Relaxed structures: P63/mmc TaS2(0001) on Fm-3m TaN(100)

12 cells of TaS2(0001) on 12 of TaN(100), with [1-210] along [01-2]; the film is strained by +3.9% and −3.0% in the plane and −0.3% along its normal. The learned potential PET-MAD placed the film on the substrate, for up to three pairs of terminations. DFT then relaxed up to 6 Å on each side of the interface, with the rest of the substrate held and the rest of the film rigid, and the same atoms of each slab alone.

The strained slab of P63/mmc TaS2(0001) alone (48 S and 24 Ta atoms), relaxed in r2SCAN+rVV10:
72
Lattice="3.1032 9.3095 0 -12.4126 0 0 0 0 22.4" pbc="T T F"
S -0.185 0.243 6.621
S -9.236 1.019 6.621
S -5.874 1.795 6.621
S -2.512 2.571 6.621
S 0.85 3.346 6.621
S -8.201 4.122 6.621
S -4.84 4.898 6.621
S -1.478 5.674 6.621
S 1.884 6.449 6.621
S -7.167 7.225 6.621
S -3.805 8.001 6.621
S -0.443 8.777 6.621
Ta -2.07 0.729 8.172
Ta -11.121 1.504 8.172
Ta -7.759 2.28 8.172
Ta -4.397 3.056 8.172
Ta -1.035 3.832 8.172
Ta -10.086 4.607 8.172
Ta -6.725 5.383 8.172
Ta -3.363 6.159 8.172
Ta -0.001 6.935 8.172
Ta -9.052 7.711 8.172
Ta -5.69 8.486 8.172
Ta -2.328 9.262 8.172
S -0.188 0.24 9.715
S -9.239 1.016 9.715
S -5.877 1.792 9.715
S -2.516 2.567 9.715
S 0.846 3.343 9.715
S -8.205 4.119 9.715
S -4.843 4.895 9.715
S -1.481 5.671 9.715
S 1.88 6.446 9.715
S -7.17 7.222 9.715
S -3.809 7.998 9.715
S -0.447 8.774 9.715
S -7.377 0.647 12.668
S -4.015 1.422 12.668
S -0.654 2.198 12.668
S -9.705 2.974 12.668
S -6.343 3.75 12.668
S -2.981 4.526 12.668
S 0.381 5.301 12.668
S -8.67 6.077 12.668
S -5.308 6.853 12.668
S -1.947 7.629 12.668
S 1.415 8.404 12.668
S -7.636 9.18 12.668
Ta -5.49 0.154 14.207
Ta -2.128 0.93 14.207
Ta -11.179 1.705 14.207
Ta -7.817 2.481 14.207
Ta -4.455 3.257 14.207
Ta -1.094 4.033 14.207
Ta -10.144 4.809 14.207
Ta -6.783 5.584 14.207
Ta -3.421 6.36 14.207
Ta -0.059 7.136 14.207
Ta -9.11 7.912 14.207
Ta -5.748 8.688 14.207
S -7.379 0.645 15.762
S -4.017 1.421 15.762
S -0.655 2.196 15.762
S -9.706 2.972 15.762
S -6.344 3.748 15.762
S -2.983 4.524 15.762
S 0.379 5.3 15.762
S -8.672 6.075 15.762
S -5.31 6.851 15.762
S -1.948 7.627 15.762
S 1.414 8.403 15.762
S -7.637 9.178 15.762
